Relaxed structures from a DFT study of interstitial F at the Σ3 (111)[1-10] symmetric tilt grain boundary in CsCl-type NiAl

They can include metastable forms and reference structures, such as a clean host or a free molecule. Learned potentials proposed many of the starting structures, and made any amorphous part.

A slab (Al64FNi64), relaxed in r2SCAN with the first 20 atoms held:
129
Lattice="8.0999 0 0 4.05 7.0148 0 0 0 38.69" pbc="T T F"
Al 3.035 1.76 18.097
Al 7.085 1.76 18.097
Al 5.06 5.267 18.097
Al 9.11 5.267 18.097
Ni 5.06 2.929 18.69
Ni 9.11 2.929 18.69
Ni 7.085 6.436 18.69
Ni 11.135 6.436 18.69
Al 1.01 0.59 19.867
Al 5.06 0.59 19.867
Al 3.035 4.098 19.867
Al 7.085 4.098 19.867
Ni 5.06 2.929 21.057
Ni 9.11 2.929 21.057
Ni 7.085 6.436 21.057
Ni 11.135 6.436 21.057
Al 3.035 1.76 21.625
Al 7.085 1.76 21.625
Al 5.06 5.267 21.625
Al 9.11 5.267 21.625
F 9.1 2.925 4.724
Al 9.095 2.912 6.381
Al 5.045 2.944 6.54
Al 7.042 6.402 6.54
Al 11.147 6.402 6.54
Ni 0.995 0.551 7.425
Ni 5.044 0.57 7.357
Ni 3.035 4.087 7.426
Ni 7.054 4.086 7.425
Al 3.025 1.738 8.005
Al 7.065 1.738 8.004
Al 9.095 5.253 8.005
Al 5.045 5.248 8.061
Ni 9.095 2.91 8.86
Ni 5.046 2.907 8.988
Ni 7.074 6.42 8.987
Ni 11.118 6.42 8.988
Al 0.996 0.582 9.798
Al 5.046 0.574 9.776
Al 3.015 4.078 9.798
Al 7.077 4.078 9.798
Ni 3.025 1.743 10.569
Ni 7.069 1.743 10.569
Ni 5.047 5.253 10.601
Ni 9.097 5.256 10.57
Al 5.048 2.912 11.435
Al 9.098 2.915 11.401
Al 7.076 6.424 11.435
Al 11.12 6.424 11.435
Ni 0.999 0.586 12.266
Ni 5.049 0.58 12.279
Ni 3.02 4.085 12.266
Ni 7.079 4.085 12.266
Al 3.023 1.75 13.078
Al 7.077 1.75 13.078
Al 5.05 5.256 13.088
Al 9.1 5.254 13.079
Ni 5.051 2.915 13.89
Ni 9.101 2.918 13.883
Ni 7.079 6.427 13.891
Ni 11.123 6.427 13.891
Al 1.003 0.583 14.748
Al 3.027 4.09 14.748
Al 7.078 4.09 14.748
Al 5.053 0.583 14.753
Ni 3.029 1.752 15.567
Ni 7.079 1.752 15.567
Ni 5.054 5.26 15.57
Ni 9.104 5.26 15.568
Al 5.056 2.923 16.343
Al 9.106 2.923 16.34
Al 7.081 6.431 16.343
Al 11.131 6.431 16.343
Ni 1.008 0.59 17.281
Ni 5.059 0.589 17.285
Ni 3.033 4.096 17.28
Ni 7.084 4.096 17.28
Ni 1.011 0.588 22.46
Ni 5.061 0.588 22.46
Ni 3.036 4.096 22.46
Ni 7.086 4.096 22.46
Al 5.062 2.923 23.397
Al 9.112 2.923 23.397
Al 7.087 6.43 23.397
Al 11.137 6.43 23.397
Ni 3.038 1.751 24.156
Ni 7.088 1.751 24.156
Ni 5.063 5.259 24.157
Ni 9.113 5.259 24.156
Al 1.014 0.58 24.991
Al 5.064 0.58 24.991
Al 3.039 4.088 24.991
Al 7.089 4.088 24.991
Ni 5.065 2.917 25.845
Ni 9.115 2.918 25.845
Ni 7.09 6.425 25.845
Ni 11.14 6.425 25.845
Al 3.041 1.746 26.653
Al 7.09 1.746 26.653
Al 5.065 5.254 26.653
Al 9.115 5.254 26.653
Ni 1.016 0.576 27.467
Ni 5.066 0.576 27.468
Ni 3.041 4.083 27.467
Ni 7.091 4.083 27.467
Al 5.067 2.914 28.331
Al 9.117 2.914 28.331
Al 7.092 6.421 28.331
Al 11.142 6.421 28.331
Ni 3.042 1.743 29.136
Ni 7.092 1.743 29.136
Ni 5.067 5.25 29.136
Ni 9.117 5.25 29.136
Al 1.018 0.573 29.916
Al 5.068 0.573 29.916
Al 3.043 4.081 29.916
Al 7.093 4.081 29.916
Ni 5.068 2.909 30.858
Ni 9.118 2.909 30.858
Ni 7.093 6.417 30.858
Ni 11.143 6.417 30.858
Al 3.043 1.74 31.673
Al 7.094 1.74 31.673
Al 5.069 5.247 31.673
Al 9.119 5.247 31.673
Ni 1.019 0.571 32.183
Ni 5.069 0.571 32.183
Ni 3.044 4.078 32.183
Ni 7.094 4.078 32.183

A slab (Al64FNi64), relaxed in r2SCAN with the first 20 atoms held:
129
Lattice="8.0999 0 0 4.05 7.0148 0 0 0 38.69" pbc="T T F"
Al 3.035 1.76 18.097
Al 7.085 1.76 18.097
Al 5.06 5.267 18.097
Al 9.11 5.267 18.097
Ni 5.06 2.929 18.69
Ni 9.11 2.929 18.69
Ni 7.085 6.436 18.69
Ni 11.135 6.436 18.69
Al 1.01 0.59 19.867
Al 5.06 0.59 19.867
Al 3.035 4.098 19.867
Al 7.085 4.098 19.867
Ni 5.06 2.929 21.057
Ni 9.11 2.929 21.057
Ni 7.085 6.436 21.057
Ni 11.135 6.436 21.057
Al 3.035 1.76 21.625
Al 7.085 1.76 21.625
Al 5.06 5.267 21.625
Al 9.11 5.267 21.625
Al 5.059 2.923 6.523
Al 9.109 2.923 6.523
Al 7.084 6.431 6.523
Al 11.134 6.431 6.523
Ni 1.009 0.582 7.367
Ni 5.059 0.582 7.367
Ni 3.034 4.089 7.367
Ni 7.084 4.089 7.367
Al 3.034 1.752 8.041
Al 7.084 1.752 8.041
Al 5.059 5.259 8.041
Al 9.109 5.259 8.041
Ni 5.059 2.92 8.956
Ni 9.109 2.92 8.956
Ni 7.084 6.428 8.956
Ni 11.134 6.428 8.956
Al 1.009 0.583 9.782
Al 5.059 0.584 9.782
Al 3.034 4.091 9.782
Al 7.084 4.091 9.782
Ni 3.034 1.754 10.592
Ni 7.084 1.754 10.592
Ni 5.059 5.261 10.592
Ni 9.109 5.261 10.592
Al 5.059 2.923 11.423
Al 9.109 2.923 11.423
Al 7.084 6.43 11.423
Al 11.134 6.43 11.423
Ni 1.009 0.588 12.27
Ni 5.059 0.588 12.271
Ni 3.034 4.095 12.27
Ni 7.084 4.095 12.27
Al 3.034 1.756 13.083
Al 7.084 1.756 13.083
Al 5.059 5.263 13.083
Al 9.109 5.263 13.083
Ni 5.059 2.924 13.887
Ni 9.109 2.924 13.886
Ni 7.084 6.431 13.886
Ni 11.134 6.431 13.886
Al 1.009 0.587 14.75
Al 5.059 0.587 14.75
Al 3.034 4.095 14.75
Al 7.084 4.095 14.75
Ni 3.034 1.756 15.569
Ni 7.084 1.756 15.569
Ni 5.059 5.264 15.569
Ni 9.109 5.264 15.568
Al 5.059 2.926 16.342
Al 9.11 2.927 16.342
Al 7.085 6.434 16.342
Al 11.134 6.434 16.342
Ni 1.01 0.59 17.282
Ni 5.06 0.59 17.282
Ni 3.035 4.097 17.282
Ni 7.085 4.098 17.282
Ni 1.009 0.589 22.463
Ni 5.061 0.589 22.462
Ni 3.035 4.098 22.462
Ni 7.086 4.097 22.46
Al 5.059 2.926 23.393
Al 9.109 2.926 23.398
Al 7.084 6.434 23.398
Al 11.135 6.434 23.4
Ni 3.033 1.756 24.155
Ni 7.083 1.758 24.156
Ni 5.061 5.261 24.155
Ni 9.11 5.264 24.158
Al 1.006 0.585 24.993
Al 5.059 0.585 24.99
Al 3.032 4.095 24.99
Al 7.087 4.096 24.993
Ni 5.062 2.927 25.83
Ni 9.107 2.929 25.846
Ni 7.085 6.43 25.846
Ni 11.125 6.428 25.857
Al 3.032 1.754 26.641
Al 7.084 1.755 26.646
Al 5.059 5.263 26.646
Al 9.107 5.261 26.672
Ni 1.001 0.582 27.473
Ni 5.06 0.589 27.464
Ni 3.037 4.093 27.464
Ni 7.084 4.094 27.477
Al 5.066 2.929 28.317
Al 9.108 2.932 28.323
Al 7.09 6.428 28.323
Al 11.122 6.425 28.342
Ni 3.048 1.763 29.098
Ni 7.088 1.756 29.12
Ni 5.062 5.266 29.12
Ni 9.095 5.254 29.208
Al 1.006 0.585 29.914
Al 5.051 0.592 29.909
Al 3.035 4.084 29.909
Al 7.086 4.095 29.962
Ni 5.082 2.937 30.834
Ni 9.114 2.929 30.806
Ni 7.091 6.433 30.806
Ni 11.08 6.4 30.879
Al 3.025 1.749 31.644
Al 7.103 1.726 31.639
Al 5.043 5.293 31.638
Al 9.061 5.235 31.877
Ni 1.018 0.591 32.179
Ni 5.065 0.63 32.16
Ni 3.075 4.076 32.16
Ni 6.91 3.994 32.273
F 8.314 4.802 33.434
